Relaxed structures from a DFT study of these cases:
- tricarbonyl(trimethylenemethane)ruthenium adsorbed on a full inhibitor layer of acetic acid (bound by AcOH → C2H3O2* + H*; 3.2 per nm²) on bare C54-TiSi2(001)
- the reaction [C2H3O2]* + Ru(tmm)(CO)3 → [C2H3O2]Ru(tmm)(CO)2* + CO (Ru(tmm)(CO)3 = tricarbonyl(trimethylenemethane)ruthenium) at a full inhibitor layer of acetic acid (bound by AcOH → C2H3O2* + H*; 3.2 per nm²) on bare C54-TiSi2(001)
- tricarbonyl(trimethylenemethane)ruthenium adsorbed on a full inhibitor layer of acetic acid (bound by AcOH → C2H3O2* + H*; 3.2 per nm²), less one molecule per cell, on bare C54-TiSi2(001)
- the reaction Ru(tmm)(CO)3 → Ru(tmm)(CO)2* + CO* (Ru(tmm)(CO)3 = tricarbonyl(trimethylenemethane)ruthenium) at a full inhibitor layer of acetic acid (bound by AcOH → C2H3O2* + H*; 3.2 per nm²), less one molecule per cell, on bare C54-TiSi2(001)
- the reaction [C2H3O2]* + Ru(tmm)(CO)3 → [C2H3O2]Ru(tmm)(CO)2* + CO (Ru(tmm)(CO)3 = tricarbonyl(trimethylenemethane)ruthenium) at a full inhibitor layer of acetic acid (bound by AcOH → C2H3O2* + H*; 3.2 per nm²), less one molecule per cell, on bare C54-TiSi2(001)

They can include metastable forms and reference structures, such as a clean host or a free molecule. Learned potentials proposed many of the starting structures, and made any amorphous part.

A slab (C15H22O11RuSi64Ti32), relaxed in r2SCAN+rVV10 with the first 48 atoms held:
145
Lattice="12.5473 0 0 -1.763 12.492 0 0 0 25" pbc="T T F"
Si 4.962 0.254 6
Ti 2.242 0.781 6
Si 12.07 1.307 6
Si 9.447 1.816 6
Ti 6.727 2.342 6
Si 4.008 2.869 6
Si 1.384 3.377 6
Ti 11.212 3.904 6
Si 8.493 4.43 6
Si 5.869 4.939 6
Ti 3.15 5.465 6
Si 0.43 5.992 6
Si 10.354 6.5 6
Ti 7.634 7.027 6
Si 4.915 7.553 6
Si 2.292 8.062 6
Ti -0.428 8.588 6
Si 9.4 9.115 6
Si 6.776 9.623 6
Ti 4.057 10.15 6
Si 1.338 10.676 6
Si -1.286 11.184 6
Ti 8.542 11.711 6
Si 5.822 12.238 6
Ti 0 0 8.127
Si 9.828 0.527 8.127
Si 7.204 1.035 8.127
Ti 4.485 1.562 8.127
Si 1.765 2.088 8.127
Si 11.689 2.596 8.127
Ti 8.97 3.123 8.127
Si 6.25 3.65 8.127
Si 3.627 4.158 8.127
Ti 0.907 4.684 8.127
Si 10.735 5.211 8.127
Si 8.112 5.719 8.127
Ti 5.392 6.246 8.127
Si 2.673 6.773 8.127
Si 0.049 7.281 8.127
Ti 9.877 7.808 8.127
Si 7.158 8.334 8.127
Si 4.534 8.842 8.127
Ti 1.815 9.369 8.127
Si -0.905 9.896 8.127
Si 9.019 10.404 8.127
Ti 6.299 10.931 8.127
Si 3.58 11.457 8.127
Si 0.956 11.965 8.127
Si 8.05 2.114 10.243
Si 7.184 12.002 10.224
Ti 6.274 0.035 10.271
Si 3.545 0.507 10.319
Si 0.935 0.98 10.282
Ti 10.758 1.551 10.252
Si 5.445 2.605 10.273
Ti 2.685 3.13 10.273
Si -0.052 3.633 10.254
Si 9.874 4.142 10.261
Ti 7.155 4.713 10.266
Si 4.433 5.294 10.317
Si 1.87 5.734 10.305
Ti 11.651 6.18 10.343
Si 8.939 6.734 10.26
Si 6.317 7.321 10.265
Ti 3.582 7.836 10.256
Si 0.84 8.356 10.297
Si 10.844 8.805 10.337
Si 5.396 9.92 10.261
Si 2.799 10.389 10.269
Ti 0.033 10.913 10.335
Si 9.812 11.475 10.26
Ti 8.082 9.344 10.356
Si 3.437 1.85 12.324
Ti 0.5 2.301 12.323
Si 7.469 3.322 12.309
Si 1.967 4.401 12.336
Si 7.581 10.93 12.316
Si 5.088 11.188 12.344
Si 11.199 0.228 12.38
Ti 8.579 0.861 12.365
Si 10.433 2.862 12.366
Ti 4.919 3.961 12.374
Ti 9.283 5.367 12.42
Si 6.64 6.038 12.387
Si 10.882 7.435 12.357
Si 3.298 9.213 12.403
Si 0.909 9.715 12.415
Si -0.813 12.059 12.403
Si 5.892 1.416 12.473
Si 4.287 6.855 12.462
Ti 1.3 7.038 12.482
Si 8.512 7.824 12.527
Ti 5.943 8.698 12.471
Ti 10.091 10.069 12.453
Ti 2.511 11.771 12.484
Si -0.478 4.769 12.584
O 2.157 1.608 13.469
H 9.575 2.089 13.513
H 8.225 4.06 13.46
O 3.259 4.637 13.5
H 6.102 4.919 13.531
O -0.416 7.744 13.513
C 1.966 0.163 13.965
H -0.531 5.198 14.023
C 3.35 6.065 13.994
C -0.181 9.167 13.967
O 11.156 9.798 14.008
O 1.421 12.071 14.053
O 2.081 6.536 14.153
O 8.538 8.275 14.342
O 6.369 8.772 14.489
O 9.546 5.498 14.703
C 7.494 8.607 15.013
H 0.35 0.871 15.193
H 5.066 5.61 15.239
C 1.269 0.29 15.296
C 4.074 6.054 15.319
H 1.353 8.455 15.3
C 0.468 9.089 15.324
C 10.051 5.023 15.629
H 0.757 10.092 15.639
H 4.173 7.084 15.665
H -0.754 11.79 15.664
H 9.138 2.147 15.901
O 1.067 3.7 15.915
H 1.935 0.79 16.004
H 3.471 5.487 16.033
H -0.252 8.673 16.035
H 10.757 1.376 16.297
C 0.022 3.889 16.332
C 7.68 8.777 16.484
C 9.996 2.101 16.562
H 8.595 9.338 16.675
H 7.807 7.79 16.935
H 6.818 9.268 16.927
Ru 10.816 4.123 17.096
H 8.036 3.622 17.529
C 9.838 2.483 17.93
C 8.92 3.557 18.152
C 11.247 5.661 18.154
H 11.835 1.836 18.479
C 11.048 2.551 18.687
O 11.476 6.575 18.802
H 8.834 3.971 19.149
H 11.012 2.944 19.696

A slab (C15H22O11RuSi64Ti32), relaxed in r2SCAN+rVV10 with the first 48 atoms held:
145
Lattice="12.5473 0 0 -1.763 12.492 0 0 0 25" pbc="T T F"
Si 4.962 0.254 6
Ti 2.242 0.781 6
Si 12.07 1.307 6
Si 9.447 1.816 6
Ti 6.727 2.342 6
Si 4.008 2.869 6
Si 1.384 3.377 6
Ti 11.212 3.904 6
Si 8.493 4.43 6
Si 5.869 4.939 6
Ti 3.15 5.465 6
Si 0.43 5.992 6
Si 10.354 6.5 6
Ti 7.634 7.027 6
Si 4.915 7.553 6
Si 2.292 8.062 6
Ti -0.428 8.588 6
Si 9.4 9.115 6
Si 6.776 9.623 6
Ti 4.057 10.15 6
Si 1.338 10.676 6
Si -1.286 11.184 6
Ti 8.542 11.711 6
Si 5.822 12.238 6
Ti 0 0 8.127
Si 9.828 0.527 8.127
Si 7.204 1.035 8.127
Ti 4.485 1.562 8.127
Si 1.765 2.088 8.127
Si 11.689 2.596 8.127
Ti 8.97 3.123 8.127
Si 6.25 3.65 8.127
Si 3.627 4.158 8.127
Ti 0.907 4.684 8.127
Si 10.735 5.211 8.127
Si 8.112 5.719 8.127
Ti 5.392 6.246 8.127
Si 2.673 6.773 8.127
Si 0.049 7.281 8.127
Ti 9.877 7.808 8.127
Si 7.158 8.334 8.127
Si 4.534 8.842 8.127
Ti 1.815 9.369 8.127
Si -0.905 9.896 8.127
Si 9.019 10.404 8.127
Ti 6.299 10.931 8.127
Si 3.58 11.457 8.127
Si 0.956 11.965 8.127
Si 8.048 2.112 10.247
Si 7.183 12.007 10.226
Ti 6.271 0.033 10.261
Si 3.545 0.501 10.321
Si 0.941 0.978 10.276
Ti 10.764 1.551 10.252
Si 5.449 2.601 10.277
Ti 2.691 3.128 10.273
Si -0.049 3.63 10.252
Si 9.875 4.142 10.263
Ti 7.156 4.714 10.266
Si 4.437 5.289 10.317
Si 1.871 5.731 10.302
Ti 11.653 6.177 10.347
Si 8.938 6.735 10.261
Si 6.315 7.325 10.264
Ti 3.581 7.836 10.255
Si 0.839 8.356 10.294
Si 10.843 8.806 10.335
Si 5.39 9.933 10.269
Si 2.798 10.394 10.267
Ti 0.032 10.913 10.333
Si 9.814 11.473 10.26
Ti 8.078 9.344 10.357
Si 3.455 1.843 12.329
Ti 0.507 2.294 12.315
Si 7.467 3.328 12.315
Si 1.97 4.4 12.33
Si 7.572 10.932 12.313
Si 11.207 0.225 12.372
Ti 8.587 0.866 12.379
Si 10.431 2.864 12.368
Ti 4.927 3.955 12.377
Ti 9.289 5.369 12.421
Si 6.647 6.044 12.388
Si 10.883 7.439 12.354
Si 3.294 9.213 12.396
Si 0.904 9.714 12.414
Si 5.082 11.231 12.358
Si -0.808 12.055 12.402
Si 5.916 1.376 12.485
Si 4.294 6.851 12.457
Ti 1.301 7.041 12.472
Si 8.509 7.827 12.528
Ti 5.938 8.706 12.469
Ti 10.089 10.07 12.455
Ti 2.507 11.764 12.491
Si -0.478 4.749 12.598
O 2.162 1.603 13.466
H 9.603 2.092 13.537
H 8.237 4.064 13.46
O 3.257 4.637 13.502
H 6.112 4.919 13.528
O -0.416 7.739 13.516
C 1.966 0.158 13.967
H -0.52 5.157 14.044
C 3.357 6.062 13.989
C -0.182 9.165 13.968
O 11.154 9.794 14.008
O 2.089 6.543 14.143
O 1.419 12.062 14.062
O 8.528 8.28 14.342
O 6.36 8.782 14.48
O 9.584 5.546 14.644
C 7.481 8.611 15.012
H 0.332 0.852 15.185
H 5.069 5.608 15.242
C 1.262 0.291 15.293
C 4.077 6.053 15.316
H 1.354 8.461 15.304
C 0.465 9.09 15.326
H 0.748 10.094 15.643
H -0.277 3.471 15.691
C 10.049 5.483 15.701
H 4.176 7.083 15.662
H -0.745 11.791 15.673
H 0.612 5.785 15.841
H 1.917 0.808 15.999
H 3.474 5.488 16.032
H -0.257 8.669 16.033
C 7.655 8.766 16.484
H 8.568 9.323 16.693
C -0.449 3.489 16.762
C 0.407 5.743 16.904
H 7.777 7.773 16.925
H 6.788 9.251 16.925
H 11.827 2.549 17.226
Ru 10.824 5.218 17.406
C 0.22 4.481 17.546
H 0.788 6.569 17.494
C 9.368 4.209 18.141
C 10.418 6.912 18.202
O 8.526 3.582 18.593
O 10.225 7.935 18.679
C -0.2 4.551 18.912
H -0.47 3.636 19.424
H 0.181 5.352 19.533

A slab (C8H16O8Si64Ti32), relaxed in r2SCAN+rVV10 with the first 48 atoms held:
128
Lattice="12.5473 0 0 -1.763 12.492 0 0 0 25" pbc="T T F"
Si 4.962 0.254 6
Ti 2.242 0.781 6
Si 12.07 1.307 6
Si 9.447 1.816 6
Ti 6.727 2.342 6
Si 4.008 2.869 6
Si 1.384 3.377 6
Ti 11.212 3.904 6
Si 8.493 4.43 6
Si 5.869 4.939 6
Ti 3.15 5.465 6
Si 0.43 5.992 6
Si 10.354 6.5 6
Ti 7.634 7.027 6
Si 4.915 7.553 6
Si 2.292 8.062 6
Ti -0.428 8.588 6
Si 9.4 9.115 6
Si 6.776 9.623 6
Ti 4.057 10.15 6
Si 1.338 10.676 6
Si -1.286 11.184 6
Ti 8.542 11.711 6
Si 5.822 12.238 6
Ti 0 0 8.127
Si 9.828 0.527 8.127
Si 7.204 1.035 8.127
Ti 4.485 1.562 8.127
Si 1.765 2.088 8.127
Si 11.689 2.596 8.127
Ti 8.97 3.123 8.127
Si 6.25 3.65 8.127
Si 3.627 4.158 8.127
Ti 0.907 4.684 8.127
Si 10.735 5.211 8.127
Si 8.112 5.719 8.127
Ti 5.392 6.246 8.127
Si 2.673 6.773 8.127
Si 0.049 7.281 8.127
Ti 9.877 7.808 8.127
Si 7.158 8.334 8.127
Si 4.534 8.842 8.127
Ti 1.815 9.369 8.127
Si -0.905 9.896 8.127
Si 9.019 10.404 8.127
Ti 6.299 10.931 8.127
Si 3.58 11.457 8.127
Si 0.956 11.965 8.127
Ti 10.765 1.544 10.245
Si 8.041 2.109 10.243
Si 9.886 4.13 10.233
Si 7.181 12.006 10.228
Ti 6.27 0.033 10.264
Si 3.544 0.509 10.323
Si 0.938 0.982 10.281
Si 5.45 2.608 10.283
Ti 2.684 3.137 10.282
Si -0.048 3.631 10.254
Ti 7.162 4.71 10.274
Si 4.432 5.292 10.325
Si 1.868 5.733 10.31
Ti 11.651 6.178 10.344
Si 8.943 6.748 10.253
Si 6.316 7.324 10.264
Ti 3.582 7.837 10.256
Si 0.838 8.359 10.295
Si 10.845 8.805 10.337
Si 5.391 9.929 10.268
Si 2.798 10.394 10.268
Ti 0.032 10.916 10.334
Si 9.815 11.47 10.257
Ti 8.078 9.341 10.362
Si 3.446 1.855 12.333
Ti 0.488 2.298 12.322
Si 10.4 2.853 12.343
Si 7.532 3.352 12.343
Ti 9.318 5.349 12.341
Si 7.573 10.937 12.322
Si 11.197 0.216 12.364
Ti 8.583 0.876 12.379
Ti 4.939 3.959 12.386
Si 1.941 4.422 12.357
Si 6.659 6.047 12.387
Si 10.878 7.437 12.356
Si 3.302 9.218 12.397
Si 0.913 9.72 12.414
Si 5.087 11.221 12.355
Si -0.812 12.058 12.405
Si 5.911 1.403 12.471
Si 4.3 6.858 12.46
Ti 1.287 7.04 12.482
Ti 5.951 8.708 12.472
Ti 10.078 10.068 12.453
Ti 2.514 11.772 12.489
Si -0.535 4.751 12.605
Si 8.514 7.786 12.576
O 2.155 1.608 13.466
H 9.623 2.058 13.542
H 8.266 4.193 13.519
O 3.255 4.644 13.501
H 6.115 4.947 13.534
O -0.413 7.75 13.505
C 1.964 0.165 13.967
H 11.683 5.178 14.032
C 3.361 6.069 13.992
C -0.181 9.173 13.963
O 11.155 9.802 13.996
O 2.095 6.554 14.139
O 1.419 12.071 14.052
O 8.523 8.23 14.381
O 6.368 8.791 14.486
C 7.48 8.61 15.032
H 0.348 0.874 15.203
C 1.268 0.293 15.297
H 5.063 5.601 15.251
C 4.077 6.057 15.319
H 1.35 8.466 15.3
C 0.462 9.096 15.322
H 0.746 10.099 15.639
H 4.186 7.087 15.662
H -0.755 11.794 15.667
H 1.937 0.788 16.006
H 3.464 5.504 16.036
H -0.258 8.675 16.029
C 7.653 8.819 16.497
H 8.564 9.389 16.679
H 6.787 9.32 16.918
H 7.782 7.846 16.976
